Relaxed surfaces of Ba2PtI2 (R-3m)

Miller indices refer to the conventional cell with roughly a = 4.8 Å, c = 32.9 Å. A slab's termination, or an adsorbate's site, needn't be the most stable one. Unless it was free, the lattice is the bulk crystal's, which may come from another functional.

A (0001) slab (2 Ba, 2 I and 1 Pt atoms), relaxed in r2SCAN+rVV10:
5
Lattice="4.7322 0 0 -2.3661 4.0982 0 0 0 23.3326" pbc="T T F"
I 0 0 7.895
Ba 2.366 1.366 9.906
Pt 0 2.732 11.666
Ba 0 0 13.426
I 2.366 1.366 15.437
